Relaxed surfaces of Ce7Pa2Y2Pt2O24 (Immm)

Miller indices refer to the conventional cell with roughly a = 5.5 Å, b = 10.9 Å, c = 16.5 Å. A slab's termination, or an adsorbate's site, needn't be the most stable one. Unless it was free, the lattice is the bulk crystal's, which may come from another functional.

A (123) slab with H2O added as an adsorbate (21 Ce, 2 H, 73 O, 6 Pa, 6 Pt and 6 Y atoms), relaxed in r2SCAN with the first 37 atoms held:
114
Lattice="10.2597 0 0 -2.8685 15.1421 0 0 0 23.6445" pbc="T T F"
O 5.434 14.849 6.49
O 0.68 2.02 6.593
O 5.976 10.864 6.616
O 1.948 12.046 6.588
Pt 5.596 12.832 6.566
O -1.381 13.719 6.574
O 4.388 0.864 6.695
O 7.199 3.354 6.681
O 3.565 4.706 6.736
O -0.123 5.801 6.708
O 6.435 7.152 6.741
O 2.629 8.43 6.661
O -0.682 9.639 6.667
Pa 0.08 0.128 7.317
Ce 6.461 1.345 7.407
Ce 9.404 3.89 7.396
Ce 0.673 13.95 7.397
Y 2.88 2.575 7.517
Ce 5.71 5.092 7.499
Ce 2.125 6.293 7.461
Ce 5.127 8.79 7.477
Pa 1.306 9.988 7.468
Ce 8.093 11.23 7.465
Y 8.684 7.501 7.556
O 8.742 1.703 8.132
Pt 3.229 12.37 8.105
O 6.717 13.126 8.109
O 2.129 0.465 8.248
O 4.255 6.8 8.241
O 7.303 9.234 8.246
O 3.513 10.401 8.171
O -0.113 11.708 8.207
O 2.871 14.325 8.229
O 5.046 2.971 8.267
O 1.381 4.219 8.304
O 7.93 5.438 8.288
O 0.624 7.986 8.292
O 1.361 10.058 9.733
O 7.95 11.362 9.744
O 7.334 15.095 9.671
O 6.418 1.203 9.768
Pt 9.804 1.905 9.791
O 2.836 2.61 9.817
O 9.49 3.876 9.791
O 5.718 5.071 9.808
O 2.068 6.261 9.809
O 8.689 7.527 9.825
O 5.059 8.859 9.763
O 4.319 12.671 9.783
O 0.719 13.886 9.75
Y -0.089 11.752 10.547
Ce 2.13 0.37 10.572
Ce 4.97 2.998 10.558
Pa 1.421 4.253 10.55
Ce 7.912 5.5 10.596
Y 4.289 6.764 10.585
Ce 0.604 8.019 10.574
Ce 7.229 9.263 10.566
Ce 3.59 10.495 10.569
Ce 6.555 13.019 10.555
Pa 2.795 14.263 10.597
O 4.27 0.763 11.313
O 5.756 10.982 11.303
O 2.133 12.257 11.334
O -1.517 13.444 11.328
Pt 7.572 1.499 11.391
O 0.727 2.147 11.387
O 3.472 4.633 11.394
O -0.129 5.847 11.371
O 6.504 7.15 11.404
O 2.825 8.464 11.404
O -0.858 9.651 11.371
O 5.011 14.668 11.372
O 7.143 3.449 11.478
O 6.53 13.055 12.829
O 2.855 14.296 12.826
O 2.077 0.371 12.885
O 4.943 2.917 12.882
O 4.29 6.829 12.93
O 7.142 9.294 12.875
O 3.575 10.529 12.854
O -0.043 11.716 12.896
O 1.291 4.158 12.952
O 0.673 8.092 12.966
O 8.618 1.772 13.078
O 7.743 5.421 13.098
Pt 0.94 6.121 13.059
Y 4.246 0.785 13.628
Y 5.772 11.024 13.576
Ce -1.502 13.387 13.633
Ce 3.503 4.58 13.738
Ce 6.338 7.333 13.668
Pa 2.872 8.521 13.672
Ce -0.913 9.727 13.669
Ce 2.092 12.231 13.681
Ce 5.077 14.635 13.737
Ce 0.721 1.931 13.752
Pa 6.937 3.272 13.863
O 2.758 2.478 14.44
O 8.024 11.374 14.397
O 4.343 12.728 14.432
O 0.692 13.785 14.411
O 7.292 15.077 14.405
O 4.88 8.879 14.478
O 1.562 10.062 14.477
O 6.367 1.342 14.555
O 5.509 4.82 14.58
O 2.234 6.46 14.568
O 8.5 7.793 14.581
Pt 8.717 5.835 14.716
O 8.681 3.838 15.008
H -0.454 3.199 15.952
O 0.313 2.585 16.159
H 1.018 3.096 16.565

A (123) slab with H2O added as an adsorbate (21 Ce, 2 H, 73 O, 6 Pa, 6 Pt and 6 Y atoms), relaxed in r2SCAN with the first 37 atoms held:
114
Lattice="10.2597 0 0 -2.8685 15.1421 0 0 0 23.6445" pbc="T T F"
O 5.434 14.849 6.49
O 0.68 2.02 6.593
O 5.976 10.864 6.616
O 1.948 12.046 6.588
Pt 5.596 12.832 6.566
O -1.381 13.719 6.574
O 4.388 0.864 6.695
O 7.199 3.354 6.681
O 3.565 4.706 6.736
O -0.123 5.801 6.708
O 6.435 7.152 6.741
O 2.629 8.43 6.661
O -0.682 9.639 6.667
Pa 0.08 0.128 7.317
Ce 6.461 1.345 7.407
Ce 9.404 3.89 7.396
Ce 0.673 13.95 7.397
Y 2.88 2.575 7.517
Ce 5.71 5.092 7.499
Ce 2.125 6.293 7.461
Ce 5.127 8.79 7.477
Pa 1.306 9.988 7.468
Ce 8.093 11.23 7.465
Y 8.684 7.501 7.556
O 8.742 1.703 8.132
Pt 3.229 12.37 8.105
O 6.717 13.126 8.109
O 2.129 0.465 8.248
O 4.255 6.8 8.241
O 7.303 9.234 8.246
O 3.513 10.401 8.171
O -0.113 11.708 8.207
O 2.871 14.325 8.229
O 5.046 2.971 8.267
O 1.381 4.219 8.304
O 7.93 5.438 8.288
O 0.624 7.986 8.292
O 6.38 1.184 9.732
O 1.364 10.058 9.738
O 7.954 11.364 9.748
O 7.33 15.102 9.68
Pt 9.803 1.919 9.791
O 2.832 2.607 9.816
O 9.497 3.89 9.796
O 5.726 5.071 9.81
O 2.092 6.269 9.801
O 8.686 7.53 9.84
O 5.063 8.869 9.76
O 4.321 12.651 9.779
O 0.712 13.886 9.754
Ce 4.974 2.992 10.545
Pa 1.44 4.261 10.538
Ce 2.117 0.381 10.59
Ce 7.899 5.494 10.612
Y 4.289 6.761 10.603
Ce 0.614 8.03 10.576
Ce 7.228 9.256 10.575
Ce 3.604 10.505 10.556
Y -0.092 11.754 10.558
Ce 6.56 13.019 10.561
Pa 2.778 14.252 10.593
O 4.255 0.764 11.32
Pt 7.552 1.444 11.33
O -0.067 5.878 11.35
O 5.781 10.986 11.321
O 2.127 12.261 11.336
O -1.509 13.447 11.344
O 0.706 2.184 11.397
O 7.161 3.395 11.432
O 3.508 4.623 11.386
O 6.464 7.16 11.414
O 2.858 8.478 11.412
O -0.857 9.653 11.381
O 4.984 14.618 11.35
O 3.589 10.561 12.836
O 2.835 14.304 12.838
O 2.037 0.408 12.883
O 4.976 2.908 12.872
O 1.341 4.184 12.913
O 7.176 9.274 12.897
O -0.036 11.711 12.92
O 6.553 13.085 12.858
O 8.624 1.663 12.975
O 7.725 5.388 12.997
Pt 0.963 6.137 13.035
O 4.226 6.796 13.022
O 0.702 8.118 12.991
Y 4.222 0.804 13.62
Y 5.796 11.02 13.589
Ce -1.494 13.431 13.644
Ce 0.587 2.042 13.735
Ce 3.564 4.478 13.729
Ce 6.387 7.23 13.686
Pa 2.92 8.593 13.662
Ce -0.951 9.711 13.665
Ce 2.095 12.252 13.683
Ce 5.072 14.642 13.749
Pa 7.056 3.281 13.8
O 2.75 2.522 14.433
O 8.027 11.361 14.403
O 4.334 12.726 14.434
O 0.661 13.821 14.408
O 10.138 0.031 14.465
O 6.441 1.373 14.522
O 4.885 8.911 14.457
O 1.641 10.082 14.505
O 9.092 3.636 14.604
O 5.595 4.795 14.554
Pt 8.892 5.673 14.624
O 8.454 7.647 14.55
O 2.084 6.399 14.734
H 1.35 6.275 15.421
O -0.091 5.935 16.134
H -0.409 6.7 16.626

A (123) slab with H2O added as an adsorbate (21 Ce, 2 H, 73 O, 6 Pa, 6 Pt and 6 Y atoms), relaxed in r2SCAN with the first 37 atoms held:
114
Lattice="10.2597 0 0 -2.8685 15.1421 0 0 0 23.6445" pbc="T T F"
O 5.434 14.849 6.49
O 0.68 2.02 6.593
O 5.976 10.864 6.616
O 1.948 12.046 6.588
Pt 5.596 12.832 6.566
O -1.381 13.719 6.574
O 4.388 0.864 6.695
O 7.199 3.354 6.681
O 3.565 4.706 6.736
O -0.123 5.801 6.708
O 6.435 7.152 6.741
O 2.629 8.43 6.661
O -0.682 9.639 6.667
Pa 0.08 0.128 7.317
Ce 6.461 1.345 7.407
Ce 9.404 3.89 7.396
Ce 0.673 13.95 7.397
Y 2.88 2.575 7.517
Ce 5.71 5.092 7.499
Ce 2.125 6.293 7.461
Ce 5.127 8.79 7.477
Pa 1.306 9.988 7.468
Ce 8.093 11.23 7.465
Y 8.684 7.501 7.556
O 8.742 1.703 8.132
Pt 3.229 12.37 8.105
O 6.717 13.126 8.109
O 2.129 0.465 8.248
O 4.255 6.8 8.241
O 7.303 9.234 8.246
O 3.513 10.401 8.171
O -0.113 11.708 8.207
O 2.871 14.325 8.229
O 5.046 2.971 8.267
O 1.381 4.219 8.304
O 7.93 5.438 8.288
O 0.624 7.986 8.292
O 6.379 1.189 9.739
O 1.364 10.058 9.738
O 7.95 11.366 9.747
O 7.329 15.099 9.68
Pt 9.799 1.915 9.793
O 2.831 2.606 9.818
O 9.49 3.883 9.79
O 5.732 5.07 9.81
O 2.09 6.268 9.797
O 8.686 7.531 9.831
O 5.067 8.865 9.762
O 4.318 12.651 9.782
O 0.713 13.885 9.757
Pa 1.438 4.263 10.537
Ce 2.116 0.381 10.589
Ce 4.969 2.995 10.554
Ce 7.908 5.496 10.602
Y 4.296 6.76 10.598
Ce 0.615 8.027 10.569
Ce 7.23 9.256 10.571
Ce 3.599 10.495 10.568
Y -0.093 11.756 10.555
Ce 6.555 13.017 10.56
Pa 2.778 14.252 10.597
O 4.253 0.766 11.324
Pt 7.546 1.453 11.341
O -0.088 5.867 11.335
O 5.775 10.984 11.324
O 2.129 12.256 11.341
O -1.514 13.447 11.344
O 0.701 2.183 11.4
O 3.505 4.628 11.381
O 6.493 7.154 11.41
O 2.858 8.465 11.409
O -0.863 9.658 11.375
O 4.981 14.626 11.351
O 7.157 3.408 11.457
O 2.832 14.301 12.842
O 2.036 0.408 12.883
O 4.961 2.918 12.886
O 1.346 4.195 12.906
O 7.17 9.275 12.901
O 3.582 10.538 12.85
O -0.037 11.711 12.912
O 6.542 13.081 12.857
O 8.609 1.662 12.995
O 7.725 5.394 13.048
Pt 0.985 6.152 13.008
O 4.279 6.793 12.98
O 0.696 8.123 12.963
Y 4.21 0.808 13.624
Y 5.786 11.014 13.589
Ce -1.499 13.431 13.646
Ce 0.6 2.041 13.732
Ce 3.544 4.536 13.74
Ce 6.385 7.259 13.684
Pa 2.904 8.542 13.674
Ce -0.934 9.723 13.657
Ce 2.092 12.234 13.684
Ce 5.069 14.635 13.747
Pa 7.026 3.27 13.818
O 2.714 2.527 14.441
O 8.029 11.366 14.402
O 4.33 12.717 14.437
O 0.655 13.814 14.409
O 10.138 0.022 14.464
O 6.418 1.37 14.538
O 4.889 8.882 14.472
O 1.606 10.066 14.505
O 9.08 3.648 14.612
O 5.586 4.793 14.58
Pt 8.919 5.683 14.595
O 2.137 6.458 14.649
O 8.494 7.661 14.552
H 0.95 6.221 15.608
O 0.059 6.02 16.105
H -0.208 6.848 16.524

A (123) slab with NH3 added as an adsorbate (21 Ce, 3 H, 1 N, 72 O, 6 Pa, 6 Pt and 6 Y atoms), relaxed in r2SCAN with the first 37 atoms held:
115
Lattice="10.2597 0 0 -2.8685 15.1421 0 0 0 23.6445" pbc="T T F"
O 5.434 14.849 6.49
O 0.68 2.02 6.593
O 5.976 10.864 6.616
O 1.948 12.046 6.588
Pt 5.596 12.832 6.566
O -1.381 13.719 6.574
O 4.388 0.864 6.695
O 7.199 3.354 6.681
O 3.565 4.706 6.736
O -0.123 5.801 6.708
O 6.435 7.152 6.741
O 2.629 8.43 6.661
O -0.682 9.639 6.667
Pa 0.08 0.128 7.317
Ce 6.461 1.345 7.407
Ce 9.404 3.89 7.396
Ce 0.673 13.95 7.397
Y 2.88 2.575 7.517
Ce 5.71 5.092 7.499
Ce 2.125 6.293 7.461
Ce 5.127 8.79 7.477
Pa 1.306 9.988 7.468
Ce 8.093 11.23 7.465
Y 8.684 7.501 7.556
O 8.742 1.703 8.132
Pt 3.229 12.37 8.105
O 6.717 13.126 8.109
O 2.129 0.465 8.248
O 4.255 6.8 8.241
O 7.303 9.234 8.246
O 3.513 10.401 8.171
O -0.113 11.708 8.207
O 2.871 14.325 8.229
O 5.046 2.971 8.267
O 1.381 4.219 8.304
O 7.93 5.438 8.288
O 0.624 7.986 8.292
O 6.382 1.185 9.742
O 1.364 10.058 9.738
O 7.952 11.367 9.747
O 7.329 15.099 9.68
Pt 9.798 1.914 9.794
O 2.828 2.605 9.818
O 9.491 3.883 9.793
O 5.727 5.068 9.811
O 2.082 6.268 9.799
O 8.693 7.532 9.83
O 5.065 8.868 9.761
O 4.318 12.653 9.783
O 0.714 13.885 9.758
Pa 1.433 4.265 10.54
Ce 2.117 0.38 10.586
Ce 4.966 2.996 10.553
Ce 7.908 5.497 10.607
Y 4.298 6.762 10.591
Ce 0.613 8.025 10.573
Ce 7.234 9.257 10.57
Ce 3.598 10.494 10.568
Y -0.092 11.754 10.555
Ce 6.556 13.017 10.56
Pa 2.779 14.252 10.599
O 4.254 0.766 11.326
Pt 7.547 1.454 11.346
O 5.775 10.985 11.323
O 2.13 12.256 11.343
O -1.513 13.448 11.345
O 0.702 2.179 11.399
O 3.496 4.63 11.379
O -0.098 5.866 11.354
O 6.501 7.162 11.394
O 2.854 8.464 11.409
O -0.858 9.657 11.377
O 4.985 14.626 11.358
O 7.15 3.404 11.451
O 2.833 14.303 12.846
O 2.038 0.409 12.884
O 4.949 2.924 12.887
O 1.336 4.19 12.912
O 7.174 9.279 12.896
O 3.585 10.536 12.852
O -0.039 11.712 12.913
O 6.544 13.078 12.859
O 8.608 1.68 13.002
O 7.72 5.391 13.028
Pt 0.982 6.147 13.026
O 4.299 6.79 12.954
O 0.694 8.118 12.974
Y 4.212 0.809 13.625
Y 5.788 11.012 13.587
Ce -1.496 13.425 13.646
Ce 0.614 2.03 13.73
Ce 3.542 4.56 13.732
Ce 6.391 7.256 13.673
Pa 2.908 8.533 13.674
Ce -0.931 9.72 13.661
Ce 2.092 12.228 13.686
Ce 5.07 14.634 13.746
Pa 7.016 3.277 13.815
O 8.032 11.364 14.409
O 4.334 12.72 14.441
O 0.654 13.812 14.414
O 10.139 0.019 14.467
O 6.408 1.379 14.544
O 2.694 2.524 14.461
O 4.892 8.874 14.472
O 1.604 10.072 14.506
O 5.581 4.799 14.587
Pt 8.878 5.68 14.637
O 2.207 6.461 14.612
O 8.477 7.666 14.557
O 9.04 3.648 14.691
H 0.814 6.174 15.836
N -0.124 5.957 16.227
H -0.064 5.121 16.799
H -0.429 6.731 16.806

A (123) slab (21 Ce, 72 O, 6 Pa, 6 Pt and 6 Y atoms), relaxed in r2SCAN with the first 37 atoms held:
111
Lattice="10.2597 0 0 -2.8685 15.1421 0 0 0 23.6445" pbc="T T F"
O 5.434 14.849 6.49
O 0.68 2.02 6.593
O 5.976 10.864 6.616
O 1.948 12.046 6.588
Pt 5.596 12.832 6.566
O -1.381 13.719 6.574
O 4.388 0.864 6.695
O 7.199 3.354 6.681
O 3.565 4.706 6.736
O -0.123 5.801 6.708
O 6.435 7.152 6.741
O 2.629 8.43 6.661
O -0.682 9.639 6.667
Pa 0.08 0.128 7.317
Ce 6.461 1.345 7.407
Ce 9.404 3.89 7.396
Ce 0.673 13.95 7.397
Y 2.88 2.575 7.517
Ce 5.71 5.092 7.499
Ce 2.125 6.293 7.461
Ce 5.127 8.79 7.477
Pa 1.306 9.988 7.468
Ce 8.093 11.23 7.465
Y 8.684 7.501 7.556
O 8.742 1.703 8.132
Pt 3.229 12.37 8.105
O 6.717 13.126 8.109
O 2.129 0.465 8.248
O 4.255 6.8 8.241
O 7.303 9.234 8.246
O 3.513 10.401 8.171
O -0.113 11.708 8.207
O 2.871 14.325 8.229
O 5.046 2.971 8.267
O 1.381 4.219 8.304
O 7.93 5.438 8.288
O 0.624 7.986 8.292
O 6.381 1.192 9.744
O 1.363 10.057 9.737
O 7.952 11.364 9.747
O 7.327 15.101 9.679
Pt 9.797 1.915 9.794
O 2.829 2.61 9.821
O 9.489 3.884 9.789
O 5.73 5.069 9.807
O 2.081 6.266 9.804
O 8.696 7.531 9.823
O 5.068 8.864 9.765
O 4.317 12.653 9.784
O 0.713 13.885 9.757
Pa 1.433 4.264 10.544
Ce 2.115 0.379 10.586
Ce 4.965 2.996 10.559
Ce 7.917 5.499 10.585
Y 4.304 6.763 10.591
Ce 0.613 8.024 10.574
Ce 7.235 9.259 10.572
Ce 3.597 10.492 10.57
Y -0.093 11.755 10.554
Ce 6.554 13.017 10.56
Pa 2.778 14.253 10.6
O 4.251 0.766 11.324
O 5.774 10.985 11.321
O 2.129 12.252 11.34
O -1.518 13.448 11.339
Pt 7.543 1.46 11.351
O 0.699 2.183 11.401
O 3.498 4.633 11.387
O -0.107 5.864 11.361
O 6.518 7.154 11.399
O 2.849 8.46 11.407
O -0.857 9.653 11.379
O 4.983 14.633 11.356
O 7.144 3.416 11.465
O 2.83 14.298 12.84
O 2.034 0.404 12.879
O 4.95 2.912 12.897
O 1.34 4.191 12.915
O 4.323 6.809 12.938
O 7.169 9.283 12.898
O 3.587 10.531 12.852
O -0.044 11.715 12.905
O 6.54 13.078 12.856
O 8.597 1.674 13.014
O 7.754 5.39 13.037
Pt 0.981 6.147 13.039
O 0.696 8.116 12.972
Y 4.201 0.8 13.627
Y 5.786 11.015 13.589
Ce -1.5 13.425 13.646
Ce 0.621 2.031 13.737
Ce 3.539 4.57 13.746
Ce 6.378 7.288 13.679
Pa 2.904 8.529 13.677
Ce -0.916 9.727 13.667
Ce 2.087 12.224 13.684
Ce 5.069 14.627 13.748
Pa 7 3.248 13.829
O 2.69 2.51 14.45
O 8.034 11.366 14.404
O 4.334 12.716 14.436
O 0.648 13.81 14.408
O 10.14 0.018 14.462
O 8.496 7.656 14.531
O 4.896 8.879 14.476
O 1.583 10.085 14.484
O 6.398 1.356 14.552
O 5.589 4.801 14.571
Pt 8.873 5.687 14.582
O 2.262 6.471 14.557
O 9.033 3.671 14.659
